Relaxed structures: Fm-3m Pt(100) on Cmcm VB(010)

9 cells of Pt(100) on 8 of VB(010), with [01-1] along [101]; the film is strained by +2.7% and +0.1% in the plane and −2.2% along its normal. The learned potential PET-MAD placed the film on the substrate, for up to three pairs of terminations. DFT then relaxed up to 6 Å on each side of the interface, with the rest of the substrate held and the rest of the film rigid, and the same atoms of each slab alone.

The interface (B48Pt54V48), relaxed in r2SCAN+rVV10:
150
Lattice="5.9104 6.0616 0 -5.9104 6.0616 0 0 0 35.84" pbc="T T F"
V -0.74 3.031 6.958
V 2.216 3.031 6.958
V -3.695 6.062 6.958
V -0.74 6.062 6.958
V 2.216 6.062 6.958
V 5.171 6.062 6.958
V -0.74 9.092 6.958
V 2.216 9.092 6.958
B 0.739 1.512 7.525
B -2.217 4.543 7.525
B 0.739 4.543 7.525
B 3.694 4.543 7.525
B -2.217 7.574 7.525
B 0.739 7.574 7.525
B 3.694 7.574 7.525
B 0.739 10.605 7.525
B -0.74 1.516 8.531
B -3.695 4.546 8.531
B -0.74 4.546 8.531
B 2.216 4.547 8.531
B -3.695 7.577 8.531
B -0.739 7.577 8.531
B 2.216 7.577 8.531
B -0.74 10.608 8.531
V -2.216 3.031 9.213
V 0.739 3.031 9.213
V -5.171 6.062 9.213
V -2.216 6.062 9.213
V 0.739 6.062 9.213
V 3.695 6.062 9.213
V -2.216 9.092 9.213
V 0.739 9.093 9.213
V -0.739 1.516 10.851
V -3.694 4.547 10.851
V -0.739 4.547 10.851
V 2.216 4.547 10.851
V -3.694 7.577 10.851
V -0.739 7.578 10.851
V 2.216 7.578 10.851
V -0.739 10.608 10.851
B -2.216 3.031 11.517
B 0.739 3.031 11.517
B -5.172 6.062 11.517
B -2.216 6.062 11.517
B 0.739 6.062 11.517
B 3.694 6.062 11.517
B -2.216 9.092 11.517
B 0.739 9.092 11.517
B -0.739 3.031 12.523
B 2.216 3.031 12.523
B -3.694 6.062 12.523
B -0.739 6.062 12.523
B 2.216 6.062 12.523
B 5.172 6.062 12.523
B -0.739 9.092 12.523
B 2.216 9.092 12.523
V 0.739 1.515 13.193
V -2.217 4.546 13.202
V 0.738 4.546 13.198
V 3.694 4.546 13.198
V -2.217 7.58 13.192
V 0.739 7.577 13.193
V 3.694 7.574 13.192
V 0.74 10.608 13.198
V 2.215 3.031 14.843
V 2.215 6.062 14.843
V 5.171 6.062 14.842
V -0.74 9.092 14.843
V -0.743 3.034 14.853
V -3.692 6.059 14.852
V -0.742 6.059 14.853
V 2.219 9.096 14.852
B 0.737 1.515 15.516
B 0.74 4.547 15.54
B 3.693 4.546 15.538
B -2.217 7.572 15.524
B 0.738 7.577 15.516
B 3.693 7.581 15.524
B 0.735 10.608 15.538
B -2.218 4.546 15.57
B -0.743 1.502 16.46
B -3.698 4.547 16.484
B -0.738 4.547 16.484
B 2.211 4.547 16.543
B -3.694 7.59 16.46
B -0.742 7.59 16.46
B 2.218 7.564 16.46
B -0.736 10.608 16.543
V 0.708 3.006 17.221
V -5.145 6.087 17.221
V 0.709 6.088 17.223
V 3.693 6.072 17.19
V -2.218 9.08 17.19
V 0.766 9.069 17.22
V -2.218 3.001 17.304
V -2.218 6.094 17.306
Pt 2.079 4.538 18.835
Pt -0.606 10.6 18.837
Pt -0.245 2.571 19.341
Pt -4.202 6.492 19.349
Pt -0.252 6.487 19.348
Pt 1.701 8.627 19.343
Pt -2.227 4.531 19.36
Pt 3.685 6.812 19.421
Pt -2.225 8.313 19.413
Pt -0.264 0.456 21.248
Pt 1.724 2.545 21.247
Pt 3.685 4.53 21.152
Pt 1.721 6.513 21.248
Pt -0.267 8.603 21.247
Pt -4.271 4.528 21.253
Pt -0.186 4.528 21.256
Pt -2.228 2.602 21.397
Pt -2.228 6.46 21.401
Pt -0.221 2.511 23.197
Pt 1.742 4.529 23.191
Pt -4.235 6.547 23.197
Pt -0.221 6.546 23.198
Pt 3.683 6.551 23.185
Pt -2.227 8.57 23.186
Pt 1.676 8.572 23.196
Pt -0.287 10.591 23.191
Pt -2.229 4.529 23.26
Pt -0.258 0.488 25.091
Pt -2.228 2.508 25.091
Pt 1.712 2.508 25.091
Pt -4.198 4.529 25.091
Pt -0.258 4.529 25.091
Pt 3.683 4.529 25.091
Pt -2.228 6.549 25.091
Pt 1.713 6.549 25.091
Pt -0.258 8.57 25.091
Pt -0.256 2.507 27.008
Pt -2.226 4.528 27.008
Pt 1.715 4.528 27.008
Pt -4.196 6.548 27.008
Pt -0.256 6.548 27.008
Pt 3.685 6.548 27.008
Pt -2.226 8.569 27.008
Pt 1.715 8.569 27.008
Pt -0.256 10.589 27.008
Pt -0.255 0.487 28.878
Pt -2.225 2.508 28.878
Pt 1.715 2.508 28.878
Pt -4.195 4.528 28.878
Pt -0.255 4.528 28.878
Pt 3.685 4.528 28.878
Pt -2.225 6.549 28.878
Pt 1.715 6.549 28.878
Pt -0.255 8.569 28.878

The strained slab of Fm-3m Pt(100) alone (Pt54), relaxed in r2SCAN+rVV10:
54
Lattice="5.9104 6.0616 0 -5.9104 6.0616 0 0 0 23.04" pbc="T T F"
Pt -0.269 2.509 6.791
Pt -2.24 4.529 6.791
Pt 1.701 4.529 6.791
Pt 3.671 6.55 6.791
Pt -4.21 6.55 6.791
Pt -0.269 6.55 6.791
Pt -2.24 8.571 6.791
Pt 1.7 8.57 6.791
Pt -0.27 10.591 6.791
Pt -0.27 0.488 8.673
Pt -2.24 2.509 8.672
Pt 1.701 2.509 8.673
Pt -4.21 4.529 8.672
Pt -0.269 4.529 8.672
Pt 3.671 4.529 8.673
Pt -2.24 6.55 8.672
Pt 1.701 6.55 8.673
Pt -0.27 8.57 8.673
Pt -0.27 2.509 10.578
Pt -2.24 4.529 10.578
Pt 1.7 4.529 10.578
Pt -4.21 6.55 10.578
Pt -0.27 6.55 10.578
Pt 3.67 6.55 10.578
Pt -2.24 8.57 10.578
Pt 1.7 8.57 10.578
Pt -0.27 10.591 10.578
Pt -0.27 0.488 12.477
Pt -2.24 2.509 12.477
Pt 1.7 2.508 12.477
Pt -4.211 4.529 12.477
Pt -0.27 4.529 12.477
Pt 3.67 4.529 12.477
Pt -2.241 6.55 12.477
Pt 1.7 6.55 12.477
Pt -0.27 8.57 12.477
Pt -0.268 2.507 14.395
Pt -2.238 4.528 14.395
Pt 1.702 4.528 14.395
Pt -4.209 6.548 14.395
Pt -0.268 6.548 14.395
Pt 3.672 6.548 14.395
Pt -2.238 8.569 14.395
Pt 1.702 8.569 14.395
Pt -0.268 10.589 14.395
Pt -0.268 0.487 16.265
Pt -2.238 2.508 16.265
Pt 1.702 2.508 16.265
Pt -4.208 4.528 16.265
Pt -0.268 4.528 16.265
Pt 3.673 4.528 16.265
Pt -2.238 6.549 16.265
Pt 1.702 6.549 16.265
Pt -0.268 8.569 16.265

The interface (B48Pt54V48), relaxed in r2SCAN+rVV10:
150
Lattice="5.9104 6.0616 0 -5.9104 6.0616 0 0 0 35.84" pbc="T T F"
B -0.736 3.029 6.943
B 2.22 3.029 6.943
B -3.691 6.059 6.943
B -0.736 6.059 6.943
B 2.22 6.059 6.943
B 5.175 6.059 6.943
B -0.736 9.09 6.943
B 2.22 9.09 6.943
V 0.741 1.515 7.293
V -2.214 4.546 7.293
V 0.741 4.546 7.293
V 3.696 4.546 7.293
V -2.214 7.577 7.293
V 0.741 7.577 7.293
V 3.696 7.577 7.293
V 0.741 10.608 7.293
V -0.738 3.03 9.05
V 2.217 3.03 9.05
V -3.693 6.061 9.05
V -0.738 6.061 9.05
V 2.217 6.061 9.05
V 5.172 6.061 9.05
V -0.738 9.091 9.05
V 2.217 9.091 9.05
B 0.739 1.514 9.672
B -2.216 4.545 9.672
B 0.739 4.545 9.672
B 3.694 4.545 9.672
B -2.216 7.576 9.672
B 0.739 7.575 9.672
B 3.694 7.575 9.672
B 0.739 10.606 9.672
B -0.739 1.515 10.702
B -3.694 4.546 10.702
B -0.739 4.546 10.702
B 2.216 4.546 10.702
B -3.694 7.577 10.702
B -0.739 7.577 10.702
B 2.216 7.577 10.702
B -0.739 10.607 10.702
V -2.216 3.031 11.375
V 0.739 3.031 11.375
V -5.171 6.062 11.375
V -2.216 6.062 11.375
V 0.739 6.062 11.375
V 3.694 6.062 11.375
V -2.216 9.092 11.375
V 0.739 9.092 11.375
V -0.735 1.505 13.017
V -0.744 4.536 12.995
V 2.222 4.536 12.995
V -3.697 4.557 13.018
V -3.697 7.566 13.017
V -0.743 7.588 12.995
V 2.221 7.588 12.996
V -0.735 10.618 13.018
B 0.739 6.062 13.626
B -2.216 3.031 13.681
B 0.739 3.005 13.676
B -5.171 6.062 13.735
B -2.225 6.062 13.681
B 3.703 6.062 13.682
B -2.216 9.093 13.681
B 0.739 9.119 13.678
B -0.741 3.02 14.7
B 2.219 3.02 14.7
B -0.742 6.062 14.655
B 2.22 6.062 14.655
B -0.741 9.104 14.702
B 2.219 9.104 14.702
B -3.696 6.062 14.76
B 5.175 6.062 14.76
V 0.739 4.545 15.283
V 0.739 7.579 15.285
V -2.211 4.548 15.376
V 3.69 4.548 15.377
V -2.212 7.577 15.376
V 3.69 7.577 15.377
V 0.739 1.521 15.469
V 0.739 10.603 15.473
V -0.701 6.062 16.881
V 2.179 6.062 16.881
V -0.719 3.079 16.986
V 2.198 3.079 16.985
V -0.721 9.046 16.99
V 2.2 9.047 16.99
V -3.648 6.063 17.119
V 5.127 6.063 17.119
B 0.739 4.594 17.392
B 0.739 7.531 17.396
B -2.128 4.61 17.616
B 3.606 4.61 17.618
B -2.13 7.517 17.616
B 3.609 7.517 17.617
B 0.74 1.638 17.932
B 0.74 10.487 17.953
Pt -1.164 2.053 19.251
Pt -3.271 4.041 19.251
Pt 0.741 4.148 19.33
Pt -5.169 6.08 19.333
Pt -1.288 6.077 19.316
Pt 2.77 6.076 19.314
Pt 0.741 8.005 19.327
Pt -3.265 8.115 19.251
Pt -1.157 10.103 19.251
Pt 0.741 2.035 21.324
Pt -1.261 4.046 21.27
Pt 2.743 4.046 21.269
Pt -3.222 6.077 21.348
Pt 0.741 6.078 21.288
Pt 4.704 6.077 21.348
Pt -1.258 8.109 21.271
Pt 2.74 8.109 21.27
Pt 0.741 10.12 21.329
Pt -1.232 2.049 23.224
Pt -3.195 4.045 23.226
Pt 0.741 4.064 23.193
Pt -5.17 6.078 23.247
Pt -1.223 6.077 23.202
Pt 2.705 6.077 23.202
Pt -3.196 8.111 23.224
Pt 0.741 8.091 23.195
Pt -1.233 10.107 23.226
Pt 0.741 2.036 25.106
Pt -1.229 4.057 25.106
Pt 2.711 4.057 25.106
Pt -3.199 6.077 25.106
Pt 0.741 6.077 25.106
Pt 4.681 6.077 25.106
Pt -1.229 8.098 25.106
Pt 2.711 8.098 25.106
Pt 0.741 10.119 25.106
Pt -1.227 2.035 27.023
Pt -3.197 4.056 27.023
Pt 0.743 4.056 27.023
Pt -5.167 6.076 27.023
Pt -1.227 6.076 27.023
Pt 2.713 6.076 27.023
Pt -3.197 8.097 27.023
Pt 0.743 8.097 27.023
Pt -1.227 10.117 27.023
Pt 0.744 2.036 28.893
Pt -1.226 4.056 28.893
Pt 2.714 4.056 28.893
Pt -3.197 6.077 28.893
Pt 0.744 6.077 28.893
Pt 4.684 6.077 28.893
Pt -1.226 8.097 28.893
Pt 2.714 8.097 28.893
Pt 0.744 10.118 28.893
